Relaxed structures: amorphous Sb38As7Se55

A learned potential made each cell by melting and quenching, and DFT then relaxed it at 0 K.

A cell of the glass, with its volume free (As7Sb37Se54), relaxed in r2SCAN+rVV10:
98
Lattice="14.3588 0 0 0 14.3588 0 0 0 14.3588" pbc="T T T"
Se 9.066 7.594 0.21
Sb 3.452 0.436 0.361
Sb 9.544 11.045 0.543
Sb 3.044 9.186 0.625
Se 5.609 9.745 0.621
Sb 13.537 1.326 0.685
Se 14.01 8.015 0.774
Se 5.217 2.317 1.051
Sb 0.666 5.577 1.168
Se 8.888 1.452 1.738
Se 2.508 11.407 1.824
Se 6.018 6.013 1.879
Se 1.226 2.027 2.128
Sb 8.614 5.724 2.054
Se 11.618 10.588 2.06
Se 12.691 13.788 2.274
Se 7.78 11.553 2.483
Sb 12.148 8.051 2.598
Sb 6.531 0.751 2.782
Se 11.925 3.666 2.787
Se 3.169 7.676 2.825
Sb 6.127 8.018 3.587
Sb 0.927 14.146 3.737
Sb 10.489 1.654 3.809
Se 3.637 3.496 3.913
Se 8.746 7.418 3.98
Sb 2.048 9.878 4.124
Sb 6.45 3.318 4.198
Sb 9.557 11.889 4.279
Se 3.705 14.296 4.292
Se 13.912 5.891 4.481
Se 13.113 9.449 4.643
As 11.545 5.088 4.737
Se 4.427 10.542 5.085
Se 9.093 3.368 5.188
Se 8.298 14.014 5.24
Sb 2.856 5.843 5.403
As 5.539 6.082 5.457
Se 0.116 1.436 5.636
Se 1.015 11.993 5.817
Sb 3.4 2.049 6.05
Se 8.505 10.218 6.093
As 13.834 7.665 6.158
Sb 3.487 12.557 6.371
Se 5.996 2.212 6.535
Se 1.812 8.214 6.511
Se 11.841 12.979 6.55
As 11.789 3.487 6.636
Sb 6.87 11.925 7.151
Sb 9.91 0.215 7.314
Se 10.569 7.217 7.531
Sb 11.408 10.533 7.492
Se 13.873 4.388 7.585
Se 6.077 6.807 7.66
Se 2.927 4.605 7.762
Sb 0.028 14.274 7.822
Sb 9.828 4.714 8.047
Se 5.992 9.935 8.641
Sb 5.397 4.488 8.715
Se 13.647 9.948 8.789
As 8.507 12.995 9.03
Se 1.85 1.475 9.052
Se 2.689 11.107 9.173
Se 12.436 1.051 9.261
Sb 12.413 6.995 9.426
Se 10.173 11.418 9.633
Se 8.208 2.195 9.734
Se 5.288 0.28 9.754
Sb 3.17 7.469 9.758
Sb 13.639 3.265 9.901
Sb 8.797 8.614 10.028
As 11.313 4.577 10.28
Sb 0.412 11.766 10.361
Sb 4.969 11.125 10.704
Sb 2.937 0.014 10.935
Se 4.446 5.549 10.973
Se 8.098 6.205 10.964
Se 0.913 7.096 11.047
As 6.13 2.105 11.083
Se 11.132 8.399 11.317
Sb 10.022 2.079 11.605
Se 4.148 8.914 11.784
Sb 1.618 4.763 12.022
Se 7.727 9.948 12.067
Se 8.991 13.929 12.198
Se 0.953 10.448 12.483
Se 3.284 1.999 12.567
Sb 10.123 5.916 12.568
Se 11.92 11.935 12.773
Se 8.831 3.559 13.336
Sb 6.525 7.948 13.289
Se 0.554 14.097 13.396
Sb 6.956 0.882 13.461
Se 13.768 4.48 13.51
Se 5.312 13.241 13.522
Se 2.862 5.704 14.134
Sb 14.009 11.8 14.347
Sb 10.663 13.684 14.338

A cell of the glass, with its volume free (As7Sb39Se56), relaxed in r2SCAN+rVV10:
102
Lattice="14.5207 0 0 0 14.5207 0 0 0 14.5207" pbc="T T T"
Se 2.084 1.601 0.52
Sb 14.478 3.215 0.644
Se 7.909 8.649 0.825
Se 0.767 8.533 1.249
Sb 3.06 9.83 1.314
Sb 10.253 9.89 1.309
Sb 0.111 13.554 1.472
Se 12.754 11.718 1.555
Se 1.44 5.142 1.701
Se 10.189 0.547 1.845
Se 10.207 4.951 1.882
Sb 3.377 3.338 2.006
Sb 12.332 6.533 1.983
Se 5.483 11.689 1.976
Sb 8.016 13.481 2.225
Se 5.705 1.195 2.406
Se 6.613 4.882 2.361
Se 4.42 7.908 2.487
Se 13.317 2.573 2.902
Sb 6.472 9.553 2.924
Sb 8.595 6.527 3.281
Se 11.1 8.407 3.31
Se 9.261 11.372 3.291
Sb 3.573 13.905 3.636
Se 1.468 11.971 3.87
Sb 7.501 2.204 3.982
Se 2.168 1.584 4.211
Sb 14.491 4.457 4.332
Se 14.514 7.898 4.34
Se 12.292 14.23 4.746
Se 8.101 14.283 4.74
Se 3.488 5.17 4.928
Se 12.136 5.319 5.142
Sb 2.25 8.795 5.209
Se 8.552 5.313 5.614
Se 8.637 9.111 5.847
Se 12.495 10.639 5.83
As 6.426 12.073 5.802
Sb 10.651 12.492 5.763
Sb 6.321 7.855 5.963
Se 4.544 13.642 6.003
Sb 0.178 12.034 6.133
Se 6.252 2.825 6.221
Sb 3.058 2.898 6.361
Sb 13.276 7.203 6.51
Se 4.976 10.061 6.641
As 2.938 6.64 6.731
As 0.46 3.509 6.847
Se 10.921 2.245 7.06
Sb 12.926 0.604 7.189
Se 1.259 9.943 7.312
Sb 9.342 7.149 7.406
Se 1.865 0.511 7.732
As 0.785 5.785 7.686
Se 7.484 12.557 7.782
As 7.672 1.759 7.866
Se 11.198 13.452 8.391
As 6.838 7.134 8.478
Se 8.289 3.741 9.124
Se 12.393 4.809 9.097
Sb 6.296 9.782 9.122
Se 3.952 4.171 9.336
Se 9.976 10.223 9.306
Sb 12.413 11.269 9.267
Se 5.904 0.835 9.355
Sb 3.336 13.596 9.36
Sb 10.766 2.846 9.591
Sb 1.252 2.217 9.7
Se 3.925 8.716 9.73
Se 1.152 12.075 9.885
Se 13.47 1.061 10.265
Sb 2.439 6.084 10.468
Se 10.077 6.824 10.941
Sb 4.916 2.518 11.136
As 2.815 0.736 11.421
Sb 12.855 5.961 11.398
Se 5.365 12.162 11.537
Sb 2.793 10.129 11.613
Sb 7.563 13.745 11.634
Se 7.278 8.751 11.717
Sb 9.832 9.325 11.735
Se 0.742 8.496 11.755
Se 12.383 12.09 11.765
Sb 0.066 13.634 11.763
Se 0.7 4.552 11.904
Se 9.798 1.166 12.586
Se 7.67 4.303 12.838
Se 11.63 4.206 12.912
Sb 2.207 6.507 13.333
Se 8.701 12.014 13.382
Se 6.23 0.508 13.48
Sb 9.82 5.981 13.501
Sb 6.409 10.646 13.458
Se 4.081 8.713 13.591
Se 4.131 4.293 13.985
Se 13.332 0.604 14.167
Se 11.945 7.873 14.231
Sb 14.023 10.176 14.185
Se 1.451 12.142 14.155
Sb 11.012 13.881 14.224
Sb 8.126 2.095 14.386
Sb 6.152 5.834 14.504

A cell of the glass, with its volume free (As7Sb37Se54), relaxed in r2SCAN+rVV10:
98
Lattice="14.4533 0 0 0 14.4533 0 0 0 14.4533" pbc="T T T"
Se 10.709 2.455 0.006
Sb 5.052 2.715 0.043
Se 2.479 9.093 0.008
Sb 8.063 6.252 0.423
Sb 0.522 7.411 0.553
Se 6.176 0.336 0.904
Sb 13.854 13.163 1.136
Se 11.267 13.48 1.074
As 8.396 3.707 1.241
Sb 10.868 10.936 1.214
Sb 5.078 12.281 1.152
As 8.193 11.157 1.253
Se 13.983 10.562 1.366
Se 12.756 5.398 1.562
Se 2.155 3.968 1.757
Se 2.671 12.425 2.027
Sb 12.182 2.916 2.138
Se 9.412 7.501 2.275
Sb 3.817 5.886 2.537
Se 6.384 3.893 2.612
Se 5.492 8.903 2.84
Se 3.036 1.126 3.275
Sb 8.006 9.444 3.328
Se 8.839 0.696 3.39
Sb 6.21 1.093 3.447
As 10.207 4.094 3.445
Se 1.864 7.526 3.443
Se 11.125 10.53 3.773
Se 14.125 13.39 3.771
Se 5.683 12.838 3.981
Sb 13.753 10.799 4.068
As 3.291 13.315 4.165
Sb 12.112 5.811 4.298
Sb 14.339 4.005 4.892
Se 4.003 4.906 4.888
Sb 10.979 13.373 4.915
Sb 9.372 2.412 5.323
Sb 4.692 8.556 5.341
Sb 2.732 2.239 5.64
Sb 1.466 6.279 5.749
Se 2.672 10.23 5.656
Se 7.769 6.557 5.871
Se 13.827 8.025 5.994
Se 11.532 1.282 6.139
Se 8.836 12.672 6.252
Se 4.933 1.06 6.493
Se 6.322 10.241 6.48
Se 12.52 12.046 6.637
Sb 6.494 4.41 6.689
Se 10.109 8.947 6.65
Sb 0.798 0.581 7.028
Se 11.183 5.144 7.038
Sb 3.739 11.912 7.355
Sb 13.257 3.605 7.579
Se 1.23 12.657 7.781
As 8.681 7.474 7.909
Sb 10.296 11.316 7.9
Se 4.685 5.517 8.24
Sb 12.623 7.245 8.161
Sb 2.1 8.551 8.704
Sb 6.4 8.775 8.667
Se 2.034 2.035 8.855
Se 7.899 3.822 8.906
Sb 4.624 1.665 8.985
Se 0.005 5.534 8.963
Se 14.232 9.63 9.27
Se 9.269 14.448 9.362
Se 3.558 10.509 9.603
Se 5.482 13.708 9.56
Se 7.726 10.734 9.753
Se 12.842 14.006 9.78
Sb 5.941 4.662 10.387
Se 11.089 2.924 10.736
Se 10.549 8.635 10.728
Sb 9.585 6.213 10.787
As 0.01 0.985 10.905
Se 2.423 7.104 10.889
Sb 7.296 0.456 10.993
Se 7.103 6.905 11.25
Sb 10.938 0.362 11.323
Se 1.472 13.58 11.416
Sb 0.256 10.032 11.831
Sb 6.628 11.041 12.102
Se 3.901 1.756 12.263
Se 12.482 11.188 12.376
Se 13.764 7.613 12.513
Sb 4.033 8.136 12.636
Se 8.032 13.092 12.734
Sb 12.414 3.563 12.852
Se 3.982 12.485 13.143
Se 13.652 1.242 13.164
Sb 11.404 8.823 13.157
As 2.597 14.451 13.341
Se 7.31 3.227 13.376
Se 10.231 5.982 13.363
Se 4.206 5.705 13.568
Se 8.095 9.6 13.837
Sb 1.688 4.982 13.884

A cell of the glass, with its volume free (As7Sb39Se56), relaxed in r2SCAN+rVV10:
102
Lattice="14.6603 0 0 0 14.6603 0 0 0 14.6603" pbc="T T T"
As 9.827 14.592 0.139
Se 13.834 6.993 0.304
Sb 12.526 3.556 0.413
Sb 7.635 7.569 0.624
Se 4.192 7.622 0.794
Se 8.147 1.507 0.915
Sb 3.269 10.247 0.927
Se 7.572 5.003 1.145
Sb 1.35 5.878 1.266
Se 5.682 10.991 1.499
Se 2.396 13.104 1.525
Se 4.865 2.42 1.612
Se 0.251 3.555 1.757
Se 9.14 11.404 2.047
Se 12.164 1.573 2.131
Sb 10.752 13.467 2.376
Sb 14.647 12.946 2.454
Sb 12.723 7.568 2.682
Se 13.77 10.406 2.832
Sb 6.659 0.757 2.943
Sb 5.667 4.54 2.871
Sb 2.416 1.76 3.207
Se 11.692 5.201 3.208
Se 9.276 8.316 3.459
Sb 10.181 2.427 3.602
Sb 5.683 9.638 3.728
Se 3.056 9.651 3.665
Se 0.369 6.895 3.822
Sb 9.277 5.891 4.12
Se 9.294 0.016 4.232
Sb 3.298 12.579 4.272
Se 0.147 0.771 4.39
Se 6.959 2.917 4.468
Se 2.448 3.933 4.62
Sb 14.46 4.442 4.619
Se 6.525 11.936 4.73
Se 3.986 0.516 4.958
As 0.701 13.144 5.018
Sb 13.843 10.467 5.459
Se 11.717 11.964 5.831
Se 11.398 2.901 5.924
Se 12.583 8.226 6.026
Sb 10.049 8.856 6.342
Sb 13.044 1.03 6.647
Se 4.025 6.22 6.672
Se 9.827 6.277 6.668
Se 3.406 11.633 6.906
Sb 6.533 5.485 6.987
Se 14.48 5.318 7.088
Se 6.655 9.122 7.092
Se 6.844 0.866 7.183
Sb 5.983 11.668 7.238
Sb 3.713 0.087 7.669
Sb 0.335 2.925 7.937
Se 3.685 2.691 8.234
Se 1.54 8.799 8.235
Se 1.139 14.559 8.191
Se 9.011 12.461 8.33
Sb 9.177 0.405 8.369
Sb 11.584 12.054 8.47
Sb 6.228 2.944 8.648
Sb 3.864 7.618 8.819
As 0.487 12.361 9
Se 10.13 8.879 9.125
Se 12.121 14.565 9.143
Sb 12.136 5.247 9.36
Se 6.904 6.323 9.455
Sb 7.583 8.874 9.521
Se 9.957 3.756 9.587
Se 2.565 5.748 10.127
Sb 0.509 7.29 10.069
Se 13.847 3.473 10.191
Se 4.199 13.018 10.159
Sb 2.424 11.138 10.691
Se 8.504 0.654 10.904
Sb 14.125 13.644 11.109
Sb 4.543 1.347 11.431
Se 1.962 1.556 11.406
Sb 10.709 1.984 11.35
As 11.98 12.187 11.823
Se 12.233 6.04 11.876
Se 5.385 3.776 11.99
As 12.571 9.796 11.997
Sb 9.707 5.691 12.269
Se 1.508 8.407 12.293
Sb 5.759 12.676 12.29
Se 6.863 7.241 12.797
Se 1.2 12.285 12.759
Se 4.425 10.583 12.889
Se 9.023 10.704 12.983
As 4.469 7.125 13.119
Se 1.829 4.763 13.301
Se 13.654 1.871 13.384
Se 9.874 3.349 13.472
Sb 0.018 10.044 13.65
Se 4.752 14.648 13.671
Sb 1.514 2.144 13.899
As 4.259 4.733 13.856
Se 12.279 12.547 14.236
Sb 11.133 10.053 14.337
Se 10.112 7.112 14.48
Sb 8.095 12.51 14.605

A cell of the glass, with its volume free (As7Sb37Se54), relaxed in r2SCAN+rVV10:
98
Lattice="14.3338 0 0 0 14.3338 0 0 0 14.3338" pbc="T T T"
Se 7.257 10.206 0.15
Sb 2.704 8.006 0.439
Se 7.437 3.663 0.455
Se 0.268 0.45 0.696
Se 10.768 12.138 0.793
As 5.902 0.431 1.086
As 10.553 1.954 1.194
Sb 4.604 5.014 1.347
Sb 0.238 9.734 1.587
As 4.023 10.047 1.678
Se 2.37 11.834 1.716
Se 12.648 7.966 1.76
Sb 9.236 13.976 1.808
Se 2.376 6.07 2.216
Se 8.457 7.622 2.214
Sb 10.293 5.827 2.435
Se 14.189 3.47 2.482
Se 5.883 12.898 2.586
Sb 12.826 1.292 2.716
Sb 8.794 3.373 2.705
Se 3.783 1.819 3.005
Sb 11.194 9.844 2.986
Se 13.244 11.532 3.047
Se 5.341 7.727 4.069
Sb 6.034 3.518 4.335
Sb 3.662 9.687 4.338
Sb 12.912 4.803 4.417
Se 1.299 8.552 4.388
Sb 7.579 10.602 4.427
Sb 4.675 14.175 4.613
Se 0.616 0.216 4.666
Se 9.766 12.021 4.655
Sb 1.96 2.472 4.846
Se 11.349 2.795 4.766
Se 6.766 1.222 5.323
Se 12.12 8.875 5.385
Se 7.715 5.074 5.681
Sb 14.26 10.507 5.684
Se 8.508 8.783 6.067
Se 6.18 11.965 6.17
Se 4.137 4.644 6.297
Sb 5.817 6.714 6.49
Se 14.285 4.217 6.627
Sb 1.812 6.117 6.708
Sb 10.431 10.489 6.825
Se 2.424 12.131 6.816
Se 3.098 1.494 6.996
Se 10.708 5.745 7.067
Se 12.689 12.642 7.133
Se 9.677 0.129 7.166
Sb 0.924 14.223 7.326
Sb 9.665 2.699 7.701
Se 3.702 8.675 7.841
As 12.568 6.943 8.09
Se 0.104 9.43 8.335
Sb 7.435 13.674 8.292
Sb 6.357 10.118 8.539
Se 6.133 2.327 8.596
Sb 9.154 6.855 8.857
Se 11.82 2.269 9.145
Se 11.081 8.612 9.119
Sb 2.372 10.864 9.126
Se 1.693 5.702 9.213
Se 8.61 11.493 9.217
Sb 13.031 11.447 9.42
Se 4.937 12.124 9.536
Se 5.603 5.763 9.731
Sb 11.014 14.264 9.91
As 8.058 2.742 9.959
Sb 4.095 3.38 9.961
Sb 3.655 7.354 10.16
Sb 12.709 5.309 10.268
Se 0.687 12.855 10.266
Se 8.499 0.432 10.69
Se 3.064 0.789 10.671
Se 10.094 5.422 10.8
Se 6.3 8.945 11.024
As 5.143 0.674 11.772
Se 13.481 7.178 11.875
Sb 5.612 11.217 12.095
As 5.383 3.109 12.295
Se 11.722 0.102 12.489
Se 2.082 5.04 12.456
Se 3.207 10.264 12.515
Sb 14.078 1.196 12.61
Se 12.824 3.435 13.082
Se 10.447 9.006 13.057
Sb 9.242 11.276 13.148
Sb 9.615 3.302 13.382
Sb 1.632 12.226 13.471
Se 13.9 10.68 13.55
Sb 14.242 5.581 13.786
Se 4.202 14.102 13.846
Sb 3.214 3.175 13.859
Sb 8.294 7.766 13.915
Se 5.038 6.995 14.019
Se 7.784 14.113 14.012
Se 10.618 5.631 14.197

A cell of the glass, with its volume free (As7Sb39Se56), relaxed in r2SCAN+rVV10:
102
Lattice="14.6049 0 0 0 14.6049 0 0 0 14.6049" pbc="T T T"
Sb 1.147 12.71 0.103
Sb 4.324 10.517 0.269
Sb 8.402 10.578 0.342
As 9.268 14.43 0.391
Se 2.21 8.175 0.544
Sb 11.52 3.629 0.608
Sb 14.331 8.391 1.17
As 7.048 0.413 1.363
Se 4.169 2.758 1.569
Sb 1.254 4.576 1.588
Sb 9.88 6.991 1.691
Se 9.564 12.447 1.759
Se 10.319 1.28 2.099
Se 6.601 9.977 2.277
Sb 12.652 11.36 2.324
As 3.805 4.933 2.506
Se 13.238 13.854 2.47
As 8.141 2.261 2.585
Se 3.817 12.656 2.625
Se 10.489 4.729 2.777
Se 14.437 6.361 2.919
Se 0.358 10.2 2.925
Se 0.576 2.451 2.998
Se 7.313 6.605 3.115
Sb 6.552 12.825 3.471
Se 3.827 8.637 3.861
Sb 3.224 1.647 4.047
Se 9.825 9.71 4.117
Sb 7.351 8.912 4.534
Sb 3.377 11.12 4.668
Se 5.644 0.45 4.824
Se 3.728 4.076 4.772
As 12.494 14.041 4.833
Sb 7.955 4.971 5.045
Se 8.895 13.539 5.046
Sb 2.048 7.162 5.101
Sb 8.082 1.319 5.194
Se 11.979 2.736 5.201
Se 12.809 11.677 5.333
Sb 12.908 7.801 5.528
Sb 14.521 2.545 5.641
Se 5.782 11.451 5.633
Se 0.03 14.554 5.827
Se 9.844 6.346 6.129
As 0.55 9.131 6.11
Sb 10.469 10.839 6.421
Se 13.913 5.762 6.817
Se 6.314 6.086 6.785
Se 2.884 1.833 6.877
Sb 11.822 4.169 7.445
Se 7.964 9.451 7.524
Sb 3.936 14.128 7.462
Se 11.764 8.862 7.606
Se 2.941 6.737 7.71
Sb 4.527 9.287 8.126
Se 11.245 13.574 8.105
Sb 8.291 6.897 8.345
Se 6.282 0.238 8.407
Sb 9.639 2.086 8.548
Sb 5.663 3.574 8.493
Sb 0.84 8.075 8.558
Se 13.479 2.581 8.88
As 7.783 11.233 9.157
Se 2.405 10.032 9.407
Se 5.404 11.405 9.506
Se 8.006 3.841 9.617
Se 2.523 14.042 9.771
Se 5.972 7.788 9.853
Sb 13.167 13.483 9.873
Sb 9.459 14.205 9.988
Sb 2.151 1.964 10.24
Se 11.762 5.482 10.34
Sb 4.51 5.656 10.297
Se 13.318 10.924 10.479
Se 4.672 2.385 10.83
Sb 11.639 2.751 10.793
Se 10.071 8.364 10.807
Sb 14.309 5.244 10.95
Sb 5.409 14.386 10.924
Sb 8.035 9.859 11.467
Se 11.543 14.469 11.666
Se 7.605 0.629 12.137
Se 6.358 5.165 12.137
Sb 11.749 9.915 12.267
Se 9.738 11.663 12.406
Se 14.111 7.382 12.492
Sb 2.114 7.896 12.54
Sb 9.517 5.722 12.587
Se 13.895 3.385 12.683
Se 2.706 5.341 13.027
Se 2.693 11.461 13.006
Se 5.056 8.553 13.137
Se 0.16 14.447 13.056
Sb 1.861 1.809 13.168
Se 9.534 3.206 13.611
Se 4.101 0.202 13.663
Sb 6.073 1.925 13.957
Se 6.428 11.982 13.963
Sb 5.035 6.163 14.147
Se 11.563 6.268 14.208
Se 13.527 11.348 14.34
Se 8.051 6.884 14.444
